Relaxed structures from a DFT study of Ni at the coincidence interface of Rh(111) with Ti-terminated TiN(111)

They can include metastable forms and reference structures, such as a clean host or a free molecule. Learned potentials proposed many of the starting structures, and made any amorphous part.

A periodic cell (N39NiRh95Ti52, net moment 1.6 μB), relaxed in r2SCAN with the first 42 atoms held:
187
Lattice="10.7495 0 0 -5.3747 9.3093 0 5.3747 -3.1031 22.6404" pbc="T T T"
N -0.007 6.211 18.443
N 8.236 -2.382 18.465
N 11.131 -1.672 18.489
N 14.062 -0.972 18.465
N 6.213 -0.243 18.474
N 9.096 0.505 18.489
N 11.999 1.18 18.489
N 4.157 1.887 18.52
N 7.029 2.67 18.52
N 9.928 3.368 18.465
N 2.043 4.051 18.474
N 4.915 4.766 18.52
N 7.847 5.515 18.474
Ti 10.742 0.004 19.644
Ti 12.8 -2.107 19.669
Ti 4.987 -1.451 19.657
Ti 7.885 -0.723 19.669
Ti 2.906 0.68 19.663
Ti 5.868 1.402 19.665
Ti 8.7 2.19 19.663
Ti 11.541 2.843 19.669
Ti 3.639 3.527 19.665
Ti 6.594 4.395 19.665
Ti 9.505 5.058 19.657
Ti 1.61 5.716 19.657
Ti 4.495 6.453 19.663
Rh 3.951 -0.752 21.787
Rh 6.628 -0.761 21.791
Rh 9.431 -0.79 21.755
Rh 12.085 -0.733 21.755
Rh 8.003 1.464 21.804
Rh 10.709 1.537 21.755
Rh 2.626 1.647 21.804
Rh 9.418 3.81 21.787
Rh 1.387 3.95 21.791
Rh 8.087 6.134 21.791
Rh -0.007 6.211 21.763
Rh 5.473 6.212 21.804
Rh 2.733 6.264 21.787
Rh 5.28 1.582 21.918
Rh 6.732 3.795 21.918
Rh 4.089 3.946 21.918
Rh -0.03 1.545 1.423
Rh 8.061 1.538 1.409
Rh 2.661 1.561 1.41
Rh 5.387 1.557 1.409
Rh 1.3 3.861 1.446
Rh 4.014 3.868 1.407
Rh 6.702 3.902 1.406
Rh 2.705 6.179 1.447
Rh 5.381 6.227 1.411
Rh -2.695 6.258 1.438
Rh 1.378 8.517 1.439
Rh 4.046 8.524 1.423
Rh -4.036 8.566 1.424
Rh -1.335 8.578 1.446
Rh -1.393 3.877 1.451
Rh -0.006 6.216 1.487
Rh 1.333 0.789 3.615
Rh 4.029 0.797 3.615
Rh 6.712 0.782 3.614
Rh 9.393 0.775 3.615
Rh -0.026 3.101 3.621
Rh 2.678 3.106 3.615
Rh 5.367 3.107 3.609
Rh 8.038 3.105 3.617
Rh -1.364 5.44 3.627
Rh 1.339 5.426 3.629
Rh 4.035 5.426 3.616
Rh 6.709 5.44 3.613
Rh -2.693 7.783 3.621
Rh 0.001 7.773 3.629
Rh 2.694 7.754 3.622
Rh 5.375 7.765 3.615
Rh 2.684 0.011 5.808
Rh 5.381 0.024 5.81
Rh 8.065 0.013 5.806
Rh 10.74 0.008 5.814
Rh 1.332 2.322 5.805
Rh 4.034 2.323 5.815
Rh 6.702 2.333 5.82
Rh 9.39 2.337 5.809
Rh 2.676 4.641 5.8
Rh -0.018 4.653 5.796
Rh 5.357 4.656 5.807
Rh 8.037 4.669 5.8
Rh -1.353 7.002 5.794
Rh 1.344 6.987 5.794
Rh 4.023 6.984 5.809
Rh 6.7 6.998 5.805
Rh -0.009 6.218 7.938
Rh 6.743 -0.75 7.97
Rh 9.404 -0.783 8.012
Rh 12.097 -0.752 8.011
Rh 4.067 -0.732 7.976
Rh 2.714 1.554 8.003
Ni 5.391 1.571 7.994
Rh 8.03 1.574 8.009
Rh 10.72 1.56 8.012
Rh 1.32 3.847 7.973
Rh 4.028 3.849 7.994
Rh 6.677 3.887 7.992
Rh 9.351 3.907 7.98
Rh 2.679 6.167 7.98
Rh 5.353 6.195 8.01
Rh 8.03 6.245 7.973
Rh 1.273 5.378 10.139
Rh -1.371 5.53 10.143
Rh 0.079 7.748 10.138
Rh 4.115 0.789 10.238
Rh 9.398 0.745 10.304
Rh 1.302 0.805 10.3
Rh 6.777 0.762 10.261
Rh -0.113 3.111 10.25
Rh 2.634 3.057 10.263
Rh 5.372 3.099 10.282
Rh 8.02 3.184 10.264
Rh 3.979 5.372 10.268
Rh 6.696 5.513 10.272
Rh 2.736 7.673 10.251
Rh 5.401 7.786 10.295
Rh -2.642 7.864 10.254
Ti 4.872 -1.399 12.393
Ti 7.828 -0.667 12.388
Ti 10.742 0.004 12.41
Ti 2.858 0.729 12.373
Ti 5.749 1.461 12.393
Ti 8.685 2.117 12.386
Ti 0.865 2.866 12.392
Ti 3.751 3.602 12.399
Ti 6.603 4.261 12.396
Ti 9.515 4.925 12.392
Ti 1.72 5.79 12.394
Ti 4.569 6.474 12.387
Ti 7.411 7.129 12.391
N 0.445 4.551 13.537
N -1.67 6.648 13.537
N 1.205 7.431 13.536
N 9.485 -1.17 13.564
N 12.391 -0.495 13.562
N 4.523 0.25 13.575
N 7.423 0.982 13.588
N 10.355 1.681 13.565
N 2.5 2.39 13.586
N 5.368 3.107 13.61
N 8.261 3.804 13.581
N 3.318 5.267 13.582
N 6.182 5.951 13.59
Ti -0.008 6.21 14.743
Ti 11.144 -1.673 14.789
Ti 3.29 -0.96 14.771
Ti 6.188 -0.226 14.767
Ti 9.09 0.496 14.789
Ti 11.995 1.19 14.786
Ti 4.134 1.906 14.779
Ti 7.023 2.639 14.783
Ti 9.929 3.343 14.773
Ti 2.07 4.064 14.77
Ti 4.945 4.775 14.784
Ti 7.844 5.484 14.771
Ti 2.884 6.942 14.771
N 12.803 -2.152 16.022
N 4.952 -1.43 16.011
N 7.843 -0.701 16.022
N 10.743 0.005 16.026
N 2.892 0.71 16.031
N 5.783 1.439 16.042
N 8.682 2.162 16.032
N 11.581 2.867 16.022
N 3.715 3.581 16.043
N 6.604 4.302 16.043
N 9.505 5.016 16.012
N 1.646 5.736 16.012
N 4.529 6.451 16.032
Ti 6.602 -1.899 17.271
Ti 9.492 -1.181 17.266
Ti 12.395 -0.486 17.265
Ti 4.548 0.236 17.284
Ti 7.445 0.97 17.283
Ti 10.341 1.682 17.266
Ti 2.477 2.377 17.282
Ti 5.368 3.107 17.314
Ti 8.265 3.834 17.285
Ti 0.415 4.542 17.272
Ti 3.291 5.254 17.286
Ti 6.182 5.976 17.283
Ti 9.086 6.679 17.271

A periodic cell (N39NiRh95Ti52, net moment 1.6 μB), relaxed in r2SCAN with the first 42 atoms held:
187
Lattice="10.7495 0 0 -5.3747 9.3093 0 5.3747 -3.1031 22.6404" pbc="T T T"
N -0.007 6.211 18.443
N 8.236 -2.382 18.465
N 11.131 -1.672 18.489
N 14.062 -0.972 18.465
N 6.213 -0.243 18.474
N 9.096 0.505 18.489
N 11.999 1.18 18.489
N 4.157 1.887 18.52
N 7.029 2.67 18.52
N 9.928 3.368 18.465
N 2.043 4.051 18.474
N 4.915 4.766 18.52
N 7.847 5.515 18.474
Ti 10.742 0.004 19.644
Ti 12.8 -2.107 19.669
Ti 4.987 -1.451 19.657
Ti 7.885 -0.723 19.669
Ti 2.906 0.68 19.663
Ti 5.868 1.402 19.665
Ti 8.7 2.19 19.663
Ti 11.541 2.843 19.669
Ti 3.639 3.527 19.665
Ti 6.594 4.395 19.665
Ti 9.505 5.058 19.657
Ti 1.61 5.716 19.657
Ti 4.495 6.453 19.663
Rh 3.951 -0.752 21.787
Rh 6.628 -0.761 21.791
Rh 9.431 -0.79 21.755
Rh 12.085 -0.733 21.755
Rh 8.003 1.464 21.804
Rh 10.709 1.537 21.755
Rh 2.626 1.647 21.804
Rh 9.418 3.81 21.787
Rh 1.387 3.95 21.791
Rh 8.087 6.134 21.791
Rh -0.007 6.211 21.763
Rh 5.473 6.212 21.804
Rh 2.733 6.264 21.787
Rh 5.28 1.582 21.918
Rh 6.732 3.795 21.918
Rh 4.089 3.946 21.918
Rh -0.028 1.541 1.423
Rh 8.064 1.534 1.409
Rh 2.663 1.558 1.414
Rh 5.389 1.553 1.406
Rh 1.299 3.858 1.439
Rh 4.016 3.865 1.406
Rh 6.703 3.896 1.413
Rh 2.707 6.175 1.447
Rh 5.383 6.224 1.411
Rh -2.691 6.256 1.445
Rh 1.379 8.513 1.439
Rh 4.049 8.521 1.423
Rh -4.034 8.563 1.424
Rh -1.332 8.574 1.446
Rh -1.385 3.875 1.452
Rh -0.003 6.209 1.482
Rh 1.338 0.784 3.616
Rh 4.03 0.792 3.616
Rh 6.716 0.775 3.613
Rh 9.398 0.769 3.615
Rh -0.019 3.095 3.622
Rh 2.682 3.1 3.614
Rh 5.37 3.104 3.607
Rh 8.043 3.099 3.616
Rh -1.358 5.435 3.629
Rh 1.343 5.419 3.629
Rh 4.037 5.42 3.616
Rh 6.713 5.436 3.614
Rh 2.698 7.747 3.621
Rh -2.689 7.778 3.624
Rh 0.005 7.767 3.628
Rh 5.379 7.76 3.616
Rh 2.687 0.013 5.819
Rh 5.384 0.009 5.803
Rh 8.073 0.004 5.806
Rh 10.749 0.001 5.814
Rh 1.343 2.308 5.814
Rh 4.022 2.314 5.816
Rh 6.715 2.335 5.804
Rh 9.4 2.33 5.806
Rh -0.011 4.643 5.796
Rh 2.681 4.63 5.803
Rh 5.361 4.65 5.805
Rh 8.042 4.666 5.802
Rh -1.352 6.995 5.796
Rh 1.351 6.977 5.795
Rh 4.029 6.976 5.809
Rh 6.706 6.994 5.806
Rh -0.001 6.203 7.94
Rh 6.755 -0.773 7.975
Rh 9.414 -0.796 8.012
Rh 4.063 -0.743 7.979
Rh 12.107 -0.743 8.011
Ni 2.701 1.536 8.005
Rh 10.732 1.55 8.007
Rh 5.385 1.558 7.993
Rh 8.05 1.568 8.008
Rh 1.334 3.822 7.974
Rh 4.014 3.831 7.992
Rh 6.688 3.889 7.994
Rh 9.364 3.897 7.979
Rh 2.683 6.152 7.984
Rh 5.358 6.186 8.008
Rh 8.036 6.243 7.972
Rh 1.283 5.354 10.149
Rh -1.363 5.513 10.137
Rh 0.089 7.723 10.145
Rh 2.647 3.013 10.248
Rh -0.1 3.091 10.246
Rh 6.79 0.75 10.272
Rh 9.402 0.732 10.3
Rh 1.312 0.788 10.285
Rh 4.11 0.763 10.255
Rh 5.371 3.095 10.291
Rh 8.03 3.174 10.261
Rh 3.983 5.356 10.269
Rh 6.701 5.499 10.265
Rh 2.741 7.662 10.251
Rh -2.637 7.848 10.25
Rh 5.404 7.771 10.298
Ti 4.866 -1.388 12.39
Ti 7.828 -0.668 12.392
Ti 10.746 0.01 12.404
Ti 2.849 0.74 12.378
Ti 5.746 1.46 12.396
Ti 8.682 2.118 12.385
Ti 0.863 2.873 12.393
Ti 3.745 3.609 12.393
Ti 6.602 4.263 12.398
Ti 9.513 4.93 12.391
Ti 1.716 5.8 12.393
Ti 4.567 6.479 12.386
Ti 7.408 7.132 12.393
N 0.442 4.557 13.537
N -1.672 6.652 13.535
N 1.201 7.437 13.538
N 9.486 -1.167 13.563
N 12.39 -0.492 13.563
N 4.52 0.256 13.579
N 7.421 0.983 13.589
N 10.353 1.686 13.563
N 2.497 2.397 13.588
N 5.364 3.111 13.609
N 8.261 3.805 13.58
N 3.314 5.272 13.58
N 6.18 5.953 13.589
Ti -0.011 6.214 14.742
Ti 11.143 -1.669 14.788
Ti 3.288 -0.956 14.771
Ti 6.187 -0.223 14.771
Ti 9.09 0.498 14.786
Ti 11.994 1.193 14.785
Ti 4.13 1.912 14.78
Ti 7.021 2.641 14.783
Ti 9.926 3.346 14.772
Ti 2.068 4.069 14.768
Ti 4.943 4.779 14.783
Ti 7.843 5.486 14.77
Ti 2.883 6.944 14.773
N 12.802 -2.151 16.022
N 4.95 -1.428 16.012
N 7.843 -0.699 16.023
N 10.742 0.007 16.026
N 2.891 0.712 16.031
N 5.782 1.442 16.043
N 8.681 2.164 16.032
N 11.58 2.87 16.022
N 3.714 3.583 16.043
N 6.603 4.303 16.043
N 9.504 5.018 16.012
N 1.645 5.739 16.012
N 4.529 6.452 16.032
Ti 6.601 -1.898 17.272
Ti 9.491 -1.18 17.265
Ti 12.395 -0.485 17.265
Ti 4.547 0.237 17.285
Ti 7.445 0.971 17.283
Ti 10.34 1.683 17.265
Ti 2.476 2.378 17.282
Ti 5.368 3.109 17.314
Ti 8.265 3.835 17.284
Ti 0.415 4.543 17.272
Ti 3.29 5.254 17.286
Ti 6.181 5.976 17.282
Ti 9.086 6.68 17.271

A periodic cell (N39NiRh95Ti52), relaxed in r2SCAN with the first 42 atoms held:
187
Lattice="10.7495 0 0 -5.3747 9.3093 0 5.3747 -3.1031 22.6404" pbc="T T T"
N -0.007 6.211 18.443
N 8.236 -2.382 18.465
N 11.131 -1.672 18.489
N 14.062 -0.972 18.465
N 6.213 -0.243 18.474
N 9.096 0.505 18.489
N 11.999 1.18 18.489
N 4.157 1.887 18.52
N 7.029 2.67 18.52
N 9.928 3.368 18.465
N 2.043 4.051 18.474
N 4.915 4.766 18.52
N 7.847 5.515 18.474
Ti 10.742 0.004 19.644
Ti 12.8 -2.107 19.669
Ti 4.987 -1.451 19.657
Ti 7.885 -0.723 19.669
Ti 2.906 0.68 19.663
Ti 5.868 1.402 19.665
Ti 8.7 2.19 19.663
Ti 11.541 2.843 19.669
Ti 3.639 3.527 19.665
Ti 6.594 4.395 19.665
Ti 9.505 5.058 19.657
Ti 1.61 5.716 19.657
Ti 4.495 6.453 19.663
Rh 3.951 -0.752 21.787
Rh 6.628 -0.761 21.791
Rh 9.431 -0.79 21.755
Rh 12.085 -0.733 21.755
Rh 8.003 1.464 21.804
Rh 10.709 1.537 21.755
Rh 2.626 1.647 21.804
Rh 9.418 3.81 21.787
Rh 1.387 3.95 21.791
Rh 8.087 6.134 21.791
Rh -0.007 6.211 21.763
Rh 5.473 6.212 21.804
Rh 2.733 6.264 21.787
Rh 5.28 1.582 21.918
Rh 6.732 3.795 21.918
Rh 4.089 3.946 21.918
Rh -0.035 1.548 1.424
Rh 8.057 1.541 1.411
Rh 2.656 1.564 1.412
Rh 5.382 1.559 1.408
Rh -1.397 3.881 1.448
Rh 1.292 3.864 1.442
Rh 4.01 3.87 1.408
Rh 6.698 3.903 1.408
Rh 2.701 6.181 1.448
Rh 5.377 6.229 1.412
Rh -2.698 6.259 1.441
Rh 1.372 8.518 1.44
Rh 4.042 8.527 1.425
Rh -4.04 8.568 1.425
Rh -1.34 8.579 1.446
Rh -0.011 6.214 1.484
Rh 1.325 0.793 3.615
Rh 4.02 0.8 3.616
Rh 6.706 0.785 3.613
Rh 9.387 0.78 3.615
Rh -0.03 3.106 3.625
Rh 2.67 3.11 3.615
Rh 5.359 3.112 3.61
Rh 8.032 3.11 3.62
Rh -1.369 5.445 3.632
Rh 1.332 5.429 3.63
Rh 4.027 5.429 3.617
Rh 6.702 5.444 3.614
Rh -2.701 7.785 3.621
Rh -0.006 7.775 3.627
Rh 2.687 7.756 3.621
Rh 5.368 7.768 3.616
Rh 2.671 0.014 5.807
Rh 5.373 0.02 5.801
Rh 8.059 0.017 5.804
Rh 10.731 0.013 5.814
Rh 1.322 2.324 5.811
Rh 4.016 2.329 5.81
Rh 6.701 2.343 5.811
Rh 9.383 2.342 5.811
Rh 2.667 4.646 5.804
Rh -0.027 4.659 5.8
Rh 5.347 4.663 5.808
Rh 8.027 4.677 5.804
Rh -1.366 7.007 5.796
Rh 1.336 6.99 5.796
Rh 4.014 6.989 5.809
Rh 6.689 7.004 5.807
Rh -0.025 6.222 7.944
Rh 6.739 -0.759 7.97
Rh 9.393 -0.78 8.013
Rh 4.049 -0.74 7.978
Rh 12.082 -0.746 8.017
Rh 2.687 1.552 8.019
Rh 5.367 1.564 8.018
Rh 8.031 1.586 8.012
Rh 10.706 1.569 8.012
Rh 1.306 3.855 7.982
Rh 4.006 3.859 8.002
Rh 6.671 3.903 8.002
Rh 9.342 3.92 7.988
Rh 2.665 6.17 7.983
Rh 5.339 6.203 8.009
Rh 8.014 6.253 7.976
Rh 0.056 7.777 10.138
Ni 4.1 0.795 10.19
Rh 1.251 5.392 10.152
Rh -1.394 5.562 10.159
Rh 2.738 -1.379 10.264
Rh 1.286 0.82 10.293
Rh 6.758 0.765 10.264
Rh 9.381 0.757 10.311
Rh 2.626 3.046 10.275
Rh -0.129 3.123 10.257
Rh 5.338 3.095 10.302
Rh 8.004 3.196 10.273
Rh 3.956 5.372 10.269
Rh 6.672 5.521 10.273
Rh 2.717 7.684 10.252
Rh 5.392 7.798 10.303
Ti 4.879 -1.416 12.393
Ti 7.835 -0.675 12.396
Ti 10.744 0 12.413
Ti 2.851 0.729 12.358
Ti 5.759 1.461 12.387
Ti 8.687 2.117 12.39
Ti 0.865 2.863 12.392
Ti 3.753 3.601 12.402
Ti 6.61 4.26 12.402
Ti 9.522 4.921 12.394
Ti 1.729 5.783 12.399
Ti 4.576 6.47 12.389
Ti 7.42 7.125 12.386
N 4.526 0.247 13.548
N 0.45 4.548 13.542
N -1.667 6.645 13.54
N 1.211 7.425 13.539
N 9.489 -1.174 13.567
N 12.398 -0.492 13.555
N 7.424 0.98 13.589
N 10.356 1.679 13.567
N 2.502 2.385 13.584
N 5.372 3.106 13.612
N 8.266 3.802 13.586
N 3.323 5.265 13.589
N 6.188 5.95 13.592
Ti -0.004 6.207 14.746
Ti 11.149 -1.673 14.787
Ti 3.295 -0.957 14.764
Ti 6.185 -0.227 14.761
Ti 9.092 0.494 14.79
Ti 11.999 1.188 14.784
Ti 4.136 1.902 14.773
Ti 7.026 2.637 14.786
Ti 9.931 3.341 14.776
Ti 2.074 4.058 14.771
Ti 4.95 4.775 14.786
Ti 7.848 5.484 14.771
Ti 2.888 6.94 14.775
N 12.806 -2.152 16.021
N 4.953 -1.431 16.01
N 7.844 -0.702 16.022
N 10.745 0.004 16.026
N 2.895 0.709 16.027
N 5.784 1.437 16.04
N 8.683 2.16 16.033
N 11.583 2.865 16.023
N 3.718 3.578 16.042
N 6.607 4.3 16.044
N 9.507 5.015 16.014
N 1.648 5.734 16.013
N 4.533 6.45 16.032
Ti 6.603 -1.898 17.271
Ti 9.493 -1.182 17.266
Ti 12.397 -0.487 17.265
Ti 4.549 0.235 17.283
Ti 7.446 0.969 17.282
Ti 10.342 1.681 17.266
Ti 2.478 2.376 17.281
Ti 5.368 3.107 17.313
Ti 8.265 3.834 17.285
Ti 0.416 4.542 17.273
Ti 3.291 5.253 17.286
Ti 6.182 5.975 17.283
Ti 9.087 6.68 17.27

A slab (N39NiRh96Ti52, net moment 10.5 μB), relaxed in r2SCAN with the first 42 atoms held:
188
Lattice="10.7495 0 0 -5.3747 9.3093 0 0 0 33.36" pbc="T T F"
N -0.822 3.368 12.535
N 2.042 4.051 12.544
N -2.903 5.515 12.544
N -0.008 6.21 12.513
N 2.861 6.926 12.535
N -2.062 8.337 12.535
N 0.837 9.066 12.544
N 9.095 0.505 12.559
N 1.25 1.18 12.559
N 4.157 1.887 12.59
N 7.029 2.67 12.59
N 4.915 4.766 12.59
N 5.756 7.637 12.559
Ti 10.742 0.004 13.714
Ti 2.906 0.68 13.732
Ti 5.868 1.401 13.734
Ti 8.7 2.19 13.732
Ti 0.792 2.842 13.739
Ti 3.639 3.526 13.734
Ti 6.594 4.394 13.734
Ti -1.244 5.057 13.727
Ti 1.609 5.716 13.727
Ti 4.495 6.453 13.732
Ti -3.324 7.202 13.739
Ti -0.388 7.858 13.727
Ti 2.509 8.586 13.739
Rh -0.04 1.537 15.825
Rh -0.008 6.21 15.833
Rh 4.056 8.519 15.825
Rh -4.039 8.576 15.825
Rh 8.003 1.464 15.874
Rh 2.625 1.646 15.874
Rh -1.332 3.81 15.857
Rh 1.386 3.95 15.861
Rh -2.662 6.133 15.861
Rh 5.472 6.212 15.874
Rh 2.733 6.264 15.857
Rh 1.253 8.548 15.861
Rh -1.425 8.557 15.857
Rh 5.28 1.582 15.988
Rh 6.731 3.795 15.988
Rh 4.089 3.945 15.988
Ni 5.779 7.641 4.762
Ti 2.88 0.714 6.495
Ti 5.779 1.437 6.503
Ti 8.675 2.148 6.505
Ti 0.817 2.858 6.504
Ti 3.716 3.588 6.509
Ti 6.602 4.308 6.499
Ti -1.256 5.022 6.504
Ti 1.656 5.736 6.504
Ti 4.56 6.468 6.496
Ti -3.344 7.173 6.495
Ti -0.428 7.883 6.504
Ti 2.482 8.597 6.494
Ti 5.373 9.286 6.493
N 4.541 0.245 7.63
N 7.433 0.961 7.629
N -0.424 1.685 7.632
N 2.476 2.388 7.628
N 5.368 3.107 7.633
N 8.258 3.823 7.628
N 0.407 4.538 7.622
N 3.294 5.246 7.635
N 6.191 5.969 7.643
N -1.653 6.686 7.631
N 1.233 7.407 7.625
N 4.124 8.121 7.64
N -3.728 8.835 7.64
Ti 9.088 0.493 8.844
Ti 1.23 1.201 8.844
Ti 4.128 1.911 8.846
Ti 7.019 2.635 8.846
Ti -0.838 3.35 8.84
Ti 2.057 4.055 8.84
Ti -2.898 5.498 8.845
Ti -0.005 6.21 8.835
Ti 2.884 6.917 8.845
Ti -2.066 8.355 8.844
Ti 0.826 9.076 8.838
Ti 4.944 4.772 8.853
Ti 5.778 7.642 8.857
N 10.74 0.007 10.1
N 2.889 0.715 10.096
N 5.782 1.44 10.103
N 8.675 2.161 10.098
N 0.823 2.867 10.094
N 3.713 3.578 10.105
N 6.602 4.302 10.104
N -1.247 5.017 10.09
N 1.646 5.731 10.09
N 4.532 6.446 10.102
N -3.318 7.161 10.097
N -0.418 7.882 10.088
N 2.473 8.604 10.091
Ti -0.411 1.68 11.343
Ti 4.117 8.127 11.342
Ti -3.728 8.825 11.342
Ti 4.551 0.238 11.359
Ti 7.446 0.97 11.358
Ti 2.477 2.374 11.358
Ti 5.368 3.108 11.385
Ti 8.259 3.836 11.358
Ti 0.413 4.539 11.35
Ti 3.289 5.249 11.361
Ti 6.177 5.976 11.359
Ti -1.666 6.681 11.352
Ti 1.229 7.411 11.35
Rh 1.329 0.796 18.114
Rh 6.672 0.759 18.148
Rh 9.39 0.765 18.114
Rh 0.009 3.123 18.119
Rh 2.682 3.154 18.148
Rh -1.328 5.418 18.137
Rh 6.751 5.411 18.148
Rh 1.34 5.463 18.137
Rh -2.689 7.74 18.119
Rh -0.032 7.752 18.137
Rh 2.659 7.769 18.119
Rh 5.386 7.762 18.114
Rh 3.984 0.775 18.155
Rh 5.368 3.108 18.191
Rh 8.081 3.075 18.154
Rh 4.04 5.473 18.155
Rh 2.666 0 20.32
Rh 5.35 0.003 20.332
Rh 8.053 0.007 20.318
Rh 10.743 0.005 20.309
Rh -1.338 2.321 20.32
Rh 1.341 2.333 20.318
Rh 4.016 2.335 20.34
Rh 6.713 2.322 20.34
Rh 8.067 4.644 20.332
Rh 0.004 4.656 20.323
Rh 2.689 4.676 20.331
Rh 5.376 4.664 20.34
Rh -1.357 6.979 20.323
Rh 1.335 6.997 20.323
Rh 4.029 7.002 20.32
Rh 6.712 6.983 20.318
Rh -0.002 1.554 22.526
Rh 2.679 1.553 22.529
Rh 5.369 1.554 22.532
Rh 8.063 1.553 22.529
Rh -1.343 3.881 22.524
Rh 1.341 3.884 22.523
Rh 4.026 3.886 22.532
Rh 6.718 3.883 22.532
Rh -2.691 6.21 22.523
Rh -0.004 6.211 22.52
Rh 2.683 6.215 22.524
Rh 5.371 6.216 22.529
Rh -4.038 8.537 22.526
Rh -1.352 8.536 22.524
Rh 1.339 8.538 22.523
Rh 4.028 8.541 22.526
Rh 1.337 0.779 24.71
Rh 4.023 0.779 24.706
Rh 6.713 0.78 24.705
Rh 9.401 0.78 24.709
Rh -0.004 3.107 24.705
Rh 2.681 3.108 24.705
Rh 5.369 3.108 24.707
Rh 8.058 3.106 24.706
Rh -1.349 5.433 24.703
Rh 1.338 5.436 24.703
Rh 4.025 5.437 24.706
Rh 6.713 5.436 24.705
Rh -2.695 7.761 24.706
Rh -0.008 7.762 24.703
Rh 2.681 7.764 24.705
Rh 5.368 7.764 24.71
Rh -0.002 0.005 26.864
Rh 2.686 0.003 26.862
Rh 5.372 0.004 26.859
Rh 8.059 0.006 26.862
Rh -1.344 2.333 26.861
Rh 1.344 2.332 26.862
Rh 4.03 2.33 26.861
Rh 6.717 2.332 26.861
Rh -2.689 4.659 26.859
Rh 0 4.659 26.858
Rh 2.686 4.66 26.859
Rh 5.372 4.659 26.861
Rh -1.346 6.985 26.858
Rh 1.341 6.987 26.858
Rh 4.028 6.987 26.862
Rh 6.715 6.985 26.862
